Relaxed structures from a DFT study of the etch step (*Si)SiH3 + *Si-H → *Si-*Si + SiH4(g), where the two that stay were already bonded before the step (SiH4 leaving, with a neighbour's H; once the site has reacted with 2 H2) on Si(100)-(2×1), with one H on each dimer atom

They can include metastable forms and reference structures, such as a clean host or a free molecule. Learned potentials proposed many of the starting structures, and made any amorphous part.

A slab (H24Si55), relaxed in r2SCAN+rVV10 with the first 32 atoms held:
79
Lattice="10.8715 0 0 0 10.8715 0 0 0 25" pbc="T T F"
H 0.806 0.806 6.005
H 6.239 0.804 6
H 1.912 1.912 6.005
H 7.35 1.914 6
H 3.524 3.524 6.005
H 8.957 3.522 6
H 4.63 4.63 6.005
H 10.068 4.632 6
H 0.804 6.239 6
H 6.242 6.242 6.005
H 7.348 7.348 6.005
H 1.914 7.35 6
H 3.522 8.957 6
H 8.959 8.959 6.005
H 4.632 10.068 6
H 10.066 10.066 6.005
Si 0 0 6.928
Si 5.436 0 6.928
Si 2.718 2.718 6.928
Si 8.154 2.718 6.928
Si 0 5.436 6.928
Si 5.436 5.436 6.928
Si 2.718 8.154 6.928
Si 8.154 8.154 6.928
Si 4.077 1.359 8.287
Si 9.513 1.359 8.287
Si 1.359 4.077 8.287
Si 6.795 4.077 8.287
Si 4.077 6.795 8.287
Si 9.513 6.795 8.287
Si 1.359 9.513 8.287
Si 6.795 9.513 8.287
Si 8.133 0.026 9.639
Si 5.457 2.697 9.639
Si 10.869 2.733 9.65
Si 8.16 5.416 9.641
Si 2.696 5.457 9.646
Si 0.025 8.137 9.645
Si 5.418 8.163 9.644
Si 2.732 10.861 9.643
Si 4.086 4.082 10.922
Si 9.518 9.53 10.922
Si 1.405 1.396 10.963
Si 9.514 4.079 11.048
Si 6.779 6.778 10.95
Si 4.074 9.51 11.05
Si 6.792 1.357 11.069
Si 1.355 6.794 11.079
Si 8.162 8.152 12.225
Si 0.009 0.037 12.254
Si 2.782 2.752 12.312
Si 5.402 5.415 12.287
Si 8.155 2.736 12.446
Si 10.845 5.432 12.453
Si 2.719 8.17 12.456
Si 5.443 10.842 12.45
Si 4.072 1.396 13.735
Si 1.396 4.027 13.695
Si 6.748 4.142 13.728
Si 4.142 6.775 13.732
Si 9.441 6.872 13.714
Si 6.865 9.413 13.709
Si 1.283 9.581 13.712
Si 9.48 1.266 13.752
Si 0.579 2.144 14.541
H 3.303 5.912 14.621
Si 2.244 0.49 14.904
Si 7.661 5.946 14.944
Si 10.369 8.656 14.939
Si 5.951 7.647 14.95
Si 8.628 10.319 14.961
Si 5.4 2.781 15.08
H 6.279 1.937 15.943
H 4.546 3.613 15.973
H 2.49 0.202 16.346
H 8.046 5.575 16.337
H 5.6 8.049 16.344
H 10.751 8.279 16.331
H 8.249 10.686 16.356

A slab (H24Si55), relaxed in r2SCAN+rVV10 with the first 32 atoms held:
79
Lattice="10.8715 0 0 0 10.8715 0 0 0 25" pbc="T T F"
H 0.806 0.806 6.005
H 6.239 0.804 6
H 1.912 1.912 6.005
H 7.35 1.914 6
H 3.524 3.524 6.005
H 8.957 3.522 6
H 4.63 4.63 6.005
H 10.068 4.632 6
H 0.804 6.239 6
H 6.242 6.242 6.005
H 7.348 7.348 6.005
H 1.914 7.35 6
H 3.522 8.957 6
H 8.959 8.959 6.005
H 4.632 10.068 6
H 10.066 10.066 6.005
Si 0 0 6.928
Si 5.436 0 6.928
Si 2.718 2.718 6.928
Si 8.154 2.718 6.928
Si 0 5.436 6.928
Si 5.436 5.436 6.928
Si 2.718 8.154 6.928
Si 8.154 8.154 6.928
Si 4.077 1.359 8.287
Si 9.513 1.359 8.287
Si 1.359 4.077 8.287
Si 6.795 4.077 8.287
Si 4.077 6.795 8.287
Si 9.513 6.795 8.287
Si 1.359 9.513 8.287
Si 6.795 9.513 8.287
Si 8.134 0.021 9.643
Si 5.471 2.688 9.642
Si 10.864 2.738 9.647
Si 8.154 5.425 9.637
Si 2.693 5.46 9.64
Si 0.023 8.129 9.646
Si 5.415 8.166 9.645
Si 2.735 10.861 9.646
Si 4.099 4.093 10.897
Si 9.52 9.519 10.922
Si 1.379 1.382 10.96
Si 9.493 4.074 11.041
Si 6.776 6.782 10.953
Si 6.803 1.353 11.089
Si 1.363 6.791 11.087
Si 4.073 9.511 11.056
Si 10.861 0.027 12.248
Si 8.157 8.153 12.231
Si 2.822 2.745 12.275
Si 5.408 5.411 12.284
Si 8.179 2.722 12.472
Si 10.827 5.439 12.457
Si 2.707 8.186 12.466
Si 5.432 10.846 12.463
Si 1.089 3.652 13.493
Si 6.75 4.134 13.729
Si 4.125 6.762 13.715
Si 9.425 6.876 13.739
Si 6.866 9.425 13.718
Si 1.275 9.612 13.72
Si 9.605 1.317 13.756
Si 4.033 1.387 13.751
H 3.275 5.874 14.574
Si 2.184 0.536 14.942
Si 5.933 7.645 14.95
Si 10.358 8.679 14.938
Si 8.642 10.376 14.94
Si 7.64 5.942 14.955
Si 0.46 2.225 15.135
Si 5.371 2.792 15.07
H 4.502 3.654 15.921
H 6.221 1.964 15.974
H 2.603 0.098 16.308
H 8.021 5.573 16.349
H 5.567 8.038 16.341
H 10.74 8.302 16.331
H 8.262 10.719 16.342
